Relaxed structures: amorphous Y80Ti20 oxide

A learned potential made each cell by melting and quenching, and DFT then relaxed it at 0 K.

A cell of the glass, with its volume free (O61Ti8Y30), relaxed in r2SCAN+rVV10:
99
Lattice="10.9938 0 0 0 10.9938 0 0 0 10.9938" pbc="T T T"
Y 1.945 10.648 0.032
O 8.337 8.331 0.093
O 1.282 2.035 0.196
O 7.634 3.42 0.209
O 5.759 7.942 0.214
O 4.03 3.565 0.329
O 2.671 8.597 0.618
Y 4.849 1.474 0.688
Y 10.124 1.945 0.684
Y 1.894 4.037 0.939
Ti 7.272 7.072 0.929
O 10.304 4.108 1.12
O 1.205 6.145 1.151
Y 9.68 9.615 1.185
O 6.565 10.941 1.275
O 8.613 5.841 1.537
O 0.186 0.139 1.562
O 6.041 5.503 1.623
Y 4.854 9.392 1.708
O 3.42 0.327 1.873
O 8.762 1.901 2.538
Y 7.6 3.972 2.492
Y 1.828 7.801 2.532
O 6.046 2.211 2.571
O 6.817 7.919 2.628
O 10.609 8.207 2.575
O 1.285 3.141 2.846
Y 10.438 5.792 2.786
Ti 7.416 0.725 2.878
Y 1.547 0.913 3.08
O 3.909 7.873 3.098
O 8.455 10.118 3.063
Y 5.144 6.058 3.575
O 1.713 9.637 3.892
O 5.601 10.253 3.891
O 4.086 4.143 4.006
O 1.3 6.039 4.038
O 9.335 4.273 4.104
Ti 6.91 8.934 4.164
Y 4.842 2.11 4.398
O 6.987 5.249 4.359
Y 10.266 9.581 4.454
O 10.834 0.672 4.572
O 7.402 1.093 4.725
Y 2.005 3.945 4.739
O 2.759 1.693 4.782
O 9.576 6.865 4.754
Y 3.645 9.275 4.902
Y 9.353 2.259 5.102
O 5.61 7.912 5.12
Ti 8.491 5.517 5.473
O 8.14 9.299 5.46
Y 0.522 6.712 6.015
O 0.221 2.889 6.106
O 2.548 7.864 6.227
Y 1.36 1.008 6.407
O 5.551 1.945 6.485
O 7.942 3.659 6.464
O 4.904 4.929 6.639
O 3.051 10.459 6.645
O 1.628 5.054 6.724
O 0.415 9.96 6.651
Y 7.284 10.883 6.753
O 7.528 6.453 6.888
Ti 6.161 3.61 6.966
O 9.877 5.587 6.978
Y 5.567 7.06 7.133
O 8.961 1.016 7.362
Ti 1.804 8.937 7.518
O 2.805 2.539 7.726
Y 10.927 4.027 7.945
O 0.067 8.003 8.043
O 5.301 9.032 8.128
Y 3.182 4.96 8.178
Y 4.291 0.159 8.35
O 8.266 9.279 8.355
Y 8.89 7.109 8.468
Y 10.159 10.356 8.614
O 0.705 1.122 8.666
O 6.445 0.553 8.761
O 6.184 3.432 8.754
O 2.407 7.056 8.788
O 2.497 9.715 9.026
O 4.851 6.14 9.124
Y 7.957 2.089 9.173
Ti 1.983 2.249 9.358
O 1.634 4.131 9.556
O 9.702 3.297 9.653
O 10.238 5.88 9.78
Y 4.049 8.145 9.815
O 3.352 1.218 9.992
Y 6.925 9.861 10.12
O 7.641 5.967 10.173
Y 0.855 7.313 10.232
O 8.924 0.404 10.426
Y 5.758 4.725 10.547
O 0.091 9.378 10.455
O 4.718 10.265 10.571
Ti 9.132 4.785 10.803

A cell of the glass, with its volume free (O59Ti7Y30), relaxed in r2SCAN+rVV10:
96
Lattice="10.7556 0 0 0 10.7556 0 0 0 10.7556" pbc="T T T"
O 0.169 1.785 0.021
O 4.18 0.764 0.215
O 1.494 9.98 0.158
Y 9.097 6.23 0.341
O 9.198 3.888 0.476
Y 3.443 9.059 0.467
Y 8.523 1.727 0.696
Y 2.914 5.405 0.685
Ti 6.878 8.872 0.804
O 6.823 10.715 0.822
O 5.416 7.778 0.859
Y 2.084 1.482 1.08
Y 6.388 4.464 1.32
O 8.23 8.076 1.624
O 4.275 2.842 1.723
Y 10.581 9.558 1.671
O 10.677 7.306 1.846
O 2.658 7.63 2.044
O 4.636 5.397 2.194
Y 5.491 0.994 2.446
Y 10.559 4.351 2.426
O 9.419 0.651 2.541
O 7.195 2.496 2.492
O 8.168 5.312 2.524
O 4.439 9.691 2.499
O 1.373 2.79 2.575
O 1.845 5.244 2.621
O 1.415 0.017 2.737
Ti 1.217 6.957 3.07
Y 4.653 7.364 3.089
Y 3.483 3.814 3.675
O 9.644 9.071 3.757
Y 8.55 7.034 3.9
Ti 8.634 10.569 3.982
Y 0.401 1.546 4.063
O 9.791 3.268 4.145
O 10.666 5.935 4.137
Y 3.034 10.138 4.109
O 4.12 1.364 4.195
O 6.853 10.535 4.184
Y 7.704 3.6 4.305
O 6.388 7.403 4.404
O 1.5 8.255 4.466
O 5.543 3.816 4.652
O 3.664 5.923 4.663
O 9.522 0.459 5.437
O 1.292 3.118 5.376
O 8.171 5.419 5.559
O 4.013 8.718 5.614
O 1.662 0.348 5.71
Y 5.58 5.776 5.892
O 8.567 8.349 6.008
Y 10.66 9.018 5.985
Y 6.41 9.108 6.019
Y 10.516 4.587 6.065
Y 2.482 7.014 6.075
Y 5.327 2.127 6.214
O 7.698 2.241 6.434
O 3.359 2.819 6.635
Ti 1.75 1.897 6.743
O 0.044 6.757 6.729
O 5.276 0.072 6.993
Ti 8.832 1.152 7.351
O 5.772 4.223 7.374
Y 8.525 6.616 7.418
O 6.433 7.298 7.387
O 3.929 6.265 7.526
Y 3.363 9.891 7.489
O 10.737 2.035 7.586
O 1.652 8.6 7.581
O 1.405 4.743 7.946
O 10.024 10.117 7.855
O 7.652 10.427 7.872
O 9.241 4.613 8.137
O 2.369 0.919 8.271
Y 3.585 4.218 8.257
O 5.041 2.198 8.763
Y 7.223 3.721 8.857
Y 1.045 6.826 8.881
O 8.536 1.836 9.059
Ti 8.808 9.333 9.079
Y 5.901 0.192 9.247
O 4.508 9.243 9.231
Y 0.579 0.284 9.269
Y 5.307 6.98 9.302
O 9.614 7.633 9.25
Y 0.017 3.628 9.481
O 7.119 8.707 9.749
O 2.982 7.062 10.049
O 7.23 5.712 10.059
O 4.761 4.689 10.198
O 2.662 3.212 10.276
Ti 4.511 2.61 10.527
O 9.41 10.192 10.522
O 0.525 5.49 10.625
O 6.491 2.668 10.75

A cell of the glass, with its volume free (O61Ti8Y30), relaxed in r2SCAN+rVV10:
99
Lattice="11.0458 0 0 0 11.0458 0 0 0 11.0458" pbc="T T T"
Y 7.495 5.38 0.025
O 10.969 6.108 0.018
Ti 10.161 7.832 0.028
O 3.049 7.949 0.049
Ti 9.049 0.006 0.117
O 10.797 0.705 0.072
O 8.285 1.652 0.52
Y 10.057 2.945 0.584
Y 4.431 2.889 0.925
O 0.454 8.878 0.974
Y 4.845 6.936 1.153
O 3.638 5.042 1.332
O 5.659 8.99 1.336
O 8.807 4.471 1.583
O 9.315 7.473 1.643
Ti 2.172 8.453 1.551
O 2.849 10.159 1.658
O 8.841 10.165 1.666
O 0.957 4.254 1.808
O 6.679 6.244 2.067
O 6.004 3.078 2.321
Y 1.354 0.79 2.385
Y 10.345 5.626 2.572
Y 7.444 8.478 2.643
O 10.502 2.026 2.662
O 6.563 0.111 2.765
O 3.911 1.414 2.847
O 3.486 7.781 2.799
O 1.099 7.088 2.873
Y 2.534 5.354 3.238
Y 10.52 8.671 3.247
Y 7.372 4.398 3.282
Y 4.575 9.884 3.278
Y 8.905 0.627 3.446
Ti 5.853 1.557 3.434
O 0.2 10.599 3.518
O 9.448 4.329 4.195
O 8.689 9.645 4.155
O 9.057 6.968 4.335
O 5.971 8.453 4.322
O 7.277 2.234 4.438
O 1.656 1.559 4.476
O 2.859 10.086 4.627
Y 10.983 2.934 4.726
O 1.375 4.571 4.866
O 5.168 0.566 5.011
O 3.73 6.046 4.987
Ti 3.403 1.396 5.096
Y 2.562 8.005 5.183
O 4.032 3.057 5.416
O 6.823 4.922 5.379
O 0.337 8.551 5.372
O 9.987 1.06 5.489
Y 5.682 6.843 5.778
Y 0.866 10.767 5.793
Y 8.892 5.419 5.964
Y 8.739 8.583 5.988
Y 6.125 2.961 6.401
Y 2.771 4.813 6.572
O 3.046 0.661 6.719
O 4.241 8.274 6.724
Y 5.148 10.375 6.937
O 1.812 6.841 6.996
O 7.327 10.041 7.022
O 10.406 4.01 7.147
O 7.36 7.275 7.135
O 9.983 6.828 7.225
Y 8.867 0.591 7.356
Ti 0.369 8.016 7.358
O 10.135 9.652 7.403
O 1.722 9.433 7.508
O 7.828 2.468 7.637
O 1.974 3.002 7.61
O 4.97 4.599 7.647
O 5.381 1.414 7.939
O 11.004 1.075 8.181
Ti 0.311 2.863 8.191
Y 3.143 8.044 8.659
Y 3.418 1.616 8.793
Y 7.439 8.744 8.962
Y 10.071 5.52 9.084
O 3.054 5.86 9.148
O 5.227 9.322 9.075
O 0.506 7.923 9.249
Ti 4.67 4.926 9.401
Y 0.528 10.279 9.406
O 7.945 0.044 9.515
Y 6.978 2.066 9.685
O 0.393 3.689 9.831
O 2.645 10.814 9.75
O 8.736 4.023 9.915
O 8.634 6.98 9.997
O 3.354 3.487 10.089
O 5.584 6.415 10.118
O 9.549 9.373 10.2
O 5.9 3.879 10.503
O 4.982 1.228 10.684
Y 1.88 5.006 10.92
Y 4.444 10.233 10.921

A cell of the glass, with its volume free (O59Ti7Y30), relaxed in r2SCAN+rVV10:
96
Lattice="10.8328 0 0 0 10.8328 0 0 0 10.8328" pbc="T T T"
Y 2.698 1.444 0.124
Y 9.871 5.692 0.225
Y 7.065 2.385 0.339
O 5.271 6.841 0.594
O 2.646 10.058 0.69
O 5.02 1.52 0.795
O 9.089 3.555 0.944
O 7.838 6.077 0.863
O 7.765 0.276 0.968
O 2.921 3.372 1.245
O 2.571 7.339 1.259
O 5.847 4.318 1.384
O 10.464 7.563 1.373
O 0.224 1.966 1.478
O 0.88 5.239 1.527
Y 6.966 7.993 1.552
Y 10.219 9.822 1.835
O 5.443 9.675 2.102
Ti 1.079 7.001 2.312
Ti 9.335 2.366 2.465
Y 4.295 6.245 2.469
O 7.475 2.396 2.609
Y 4.697 2.821 2.573
Y 7.567 4.893 2.827
O 8.462 9.027 2.833
Y 3.288 9.884 2.835
Y 1.492 3.428 2.92
O 2.813 1.331 3.046
O 1.09 8.977 3.022
Y 7.065 0.124 3.179
O 9.468 0.687 3.276
O 6.184 6.804 3.366
O 3.449 4.429 3.64
O 9.868 3.534 3.692
O 3.523 7.741 3.865
O 1.162 6.237 4.058
O 5.346 1.422 4.159
O 8.614 6.088 4.382
O 6.339 3.976 4.458
Y 8.823 8.336 4.981
O 6.905 9.746 5.008
O 1.178 2.736 5.068
Y 5.199 8.236 5.236
Y 1.47 8.496 5.16
O 3.288 10.025 5.192
Y 10.281 1.285 5.306
Y 3.156 1.442 5.308
Y 10.364 5.198 5.372
Ti 6.237 2.421 5.526
Y 3.032 5.26 5.64
O 10.564 10.026 5.738
O 7.831 1.59 5.864
Y 7.004 5.494 6.068
O 10.542 7.363 6.112
O 4.895 6.228 6.286
O 7.473 7.61 6.487
O 5.117 1.222 6.705
O 3.438 3.335 6.65
O 8.894 4.685 6.9
O 1.202 5.055 6.948
O 2.657 7.678 6.856
O 6.328 3.54 7.042
O 1.838 0.757 7.059
Y 6.761 10.584 7.065
O 10.182 1.934 7.362
O 5.253 9.038 7.352
Y 1.367 2.933 7.691
Y 3.295 10.041 7.701
Y 8.289 2.955 7.958
Y 0.789 6.952 7.995
O 8.639 9.996 8.168
Y 10.8 10.734 8.281
Y 4.739 2.716 8.438
Y 4.436 6.957 8.369
Y 8.101 7.799 8.579
O 6.519 6.44 8.96
O 1.443 9.175 8.955
O 3.918 0.632 9.263
O 6.698 0.819 9.252
O 9.869 6.867 9.272
O 2.777 3.06 9.359
O 2.335 6.751 9.547
O 6.94 3.836 9.636
O 4.493 4.982 9.594
O 0.816 1.405 9.707
O 4.022 8.757 9.66
O 8.976 1.753 9.83
O 0.21 4.076 9.804
Ti 8.274 10.613 10.074
O 7.189 9.039 10.295
Ti 2.439 8.501 10.424
Y 2.434 4.8 10.547
Ti 6.084 5.398 10.482
O 9.975 10.115 10.488
Ti 10.477 2.498 10.571
Y 5.287 10.376 10.64

A cell of the glass, with its volume free (O61Ti8Y30), relaxed in r2SCAN+rVV10:
99
Lattice="11.0913 0 0 0 11.0913 0 0 0 11.0913" pbc="T T T"
Y 10.827 0.711 0.111
O 8.243 0.188 0.503
O 0.693 7.81 0.627
O 5.275 7.874 0.564
O 1.699 10.491 0.577
O 9.811 2.577 0.69
O 4.627 10.585 0.744
O 8.861 5.593 0.751
Y 2.614 6.35 0.824
O 6.977 2.528 1.064
Y 5.082 3.613 1.159
O 8.062 8.585 1.368
Y 0.333 3.828 1.592
O 4.273 5.439 2.014
Y 10.382 8.734 2.144
Y 5.991 9.299 2.14
O 10.337 10.97 2.196
Y 8.593 1.58 2.3
Y 2.747 9.978 2.4
O 1.424 5.565 2.458
O 4.086 1.927 2.578
Ti 8.726 5.454 2.59
O 9.464 3.828 2.96
O 6.735 0.489 3.183
O 0.838 2.506 3.234
O 7.102 5.924 3.174
O 9.756 6.786 3.325
O 4.221 8.701 3.281
O 1.063 8.845 3.394
Ti 5.389 1.626 3.793
O 2.237 0.29 3.857
Ti 2.383 2.118 4.082
Y 4.751 5.389 4.054
O 6.102 3.318 4.16
O 6.808 8.975 4.196
Y 1.2 6.634 4.348
Y 0.093 10.953 4.277
O 9.367 1.208 4.399
O 3.421 3.588 4.525
Y 8.088 7.324 4.838
O 9.563 9.341 4.818
Y 10.37 3.167 4.927
O 4.706 0.533 5.082
Y 7.845 10.77 5.131
O 3.123 6.223 5.308
Y 4.852 8.865 5.371
O 0.575 4.798 5.549
O 8.789 4.797 5.607
O 5.907 6.839 5.693
O 1.49 2.191 5.751
Y 7.003 3.619 6.176
O 0.605 7.331 6.386
O 0.611 10.715 6.39
O 7.303 1.463 6.463
Y 2.55 4.097 6.486
O 6.283 9.908 6.699
O 8.86 7.479 6.907
Y 10.545 9.053 6.942
O 9.844 2.39 6.982
O 4.875 2.927 7.026
Y 10.196 5.582 7.114
Y 5.281 0.812 7.193
Ti 5.283 6.508 7.45
O 4.073 8.169 7.384
O 8.861 10.555 7.521
Y 0.694 1.271 7.718
O 6.407 5.067 7.709
Ti 8.69 1.294 7.948
O 3.818 5.501 7.907
Y 2.192 7.136 7.894
Y 7.529 8.761 8.09
O 1.178 5.117 8.318
O 2.352 2.666 8.552
O 0.287 8.081 8.919
Y 4.959 3.868 9
O 5.988 7.384 8.964
O 4.468 0.027 9.069
O 7.266 2.05 9.053
O 9.416 4.985 9.112
O 9.976 1.33 9.254
O 1.246 10.826 9.293
Ti 1.777 4.01 9.808
O 8.535 7.87 9.913
Y 4.666 9.03 9.851
O 6.873 9.903 9.896
O 2.672 8.1 10.035
Y 10.329 6.565 10.291
Ti 1.093 9.146 10.313
Y 2.958 0.894 10.439
Y 8.361 3.555 10.444
O 3.316 4.701 10.483
O 4.612 2.317 10.59
O 6.331 4.657 10.62
Y 6.242 0.823 10.763
O 10.275 9.634 10.868
O 0.791 5.136 10.966
Y 6.904 6.7 10.966
Ti 8.433 9.554 10.958
O 1.401 2.497 11.056

A cell of the glass, with its volume free (O59Ti7Y30), relaxed in r2SCAN+rVV10:
96
Lattice="10.9262 0 0 0 10.9262 0 0 0 10.9262" pbc="T T T"
O 10.749 6.549 0.217
O 2.389 5.183 0.326
Y 9.234 9.725 0.433
O 9.362 3.25 0.518
O 6.979 8.742 0.455
O 0.969 2.435 0.596
O 5.482 6.654 0.63
O 0.571 9.575 0.756
O 3.534 0.894 0.93
O 3.207 8.157 1.046
O 7.948 5.919 1.134
O 4.788 4.045 1.315
O 9.537 0.733 1.51
Y 7.04 3.673 1.639
O 6.413 1.446 1.682
Ti 6.947 7.372 1.695
Y 2.782 3.008 1.777
Ti 10.369 2.385 2.005
Y 3.87 6.199 2.244
Y 9.999 6.432 2.268
O 8.659 8.307 2.274
O 10.8 4.342 2.379
Y 1.893 9.085 2.464
Y 4.78 0.464 2.793
Y 7.898 0.444 2.985
O 0.864 2 3.215
O 8.74 2.568 3.16
O 5.968 6.965 3.248
O 2.714 4.627 3.377
O 0.473 7.716 3.373
O 6.337 9.739 3.381
O 3.67 2.053 3.621
O 3.161 7.587 3.742
O 3.238 10.227 3.792
O 6.428 4.155 3.861
O 8.587 6.168 4.236
Y 0.736 3.914 4.438
O 6.403 1.31 4.526
Y 8.298 8.386 4.485
O 9.182 10.377 4.473
Y 4.903 8.586 4.706
Y 4.224 3.781 4.825
Ti 6.629 5.789 4.835
Y 2.15 0.922 4.903
Y 7.938 2.931 5.155
Y 1.612 7.65 5.282
O 4.878 5.802 5.41
O 0.063 1.111 5.743
O 6.741 7.51 5.78
Ti 10.407 10.322 5.833
O 2.247 3.105 5.862
O 9.918 3.623 5.867
O 0.881 5.661 5.917
O 1.31 9.784 5.909
O 10.064 8.11 6.005
Ti 5.709 0.917 6.176
O 7.397 4.76 6.303
Y 9.44 5.741 6.314
O 3.754 0.719 6.445
O 5.903 10.056 6.416
O 3.533 8.185 6.496
O 5.198 2.86 6.599
O 7.179 1.35 7.208
O 9.597 10.433 7.427
Y 5.013 6.809 7.497
Ti 1.64 5.138 7.578
Y 10.687 1.906 7.765
Y 3.247 2.533 7.778
O 3.412 4.951 7.818
Y 3.054 9.961 7.752
Y 6.693 3.462 8.218
Y 10.502 8.305 8.197
Y 7.384 10.101 8.238
O 9.266 6.376 8.312
O 1.814 0.998 8.414
O 0.975 3.723 8.547
O 1.097 6.554 8.482
O 8.904 2.898 8.649
O 6.323 8.185 8.714
O 6.19 5.449 8.905
O 1.444 9.256 9.114
O 4.643 10.518 9.31
O 4.61 2.929 9.391
O 3.769 7.183 9.372
O 8.904 8.799 9.474
Y 7.758 6.825 9.727
O 10.25 0.917 9.794
O 7.581 0.377 10.104
Ti 8.702 1.962 10.201
Y 4.4 5.03 10.202
O 6.996 2.95 10.423
Y 1.761 7.476 10.446
Y 1.355 0.393 10.493
Y 4.938 8.616 10.467
Y 5.431 1.293 10.579
Y 0.301 4.439 10.681
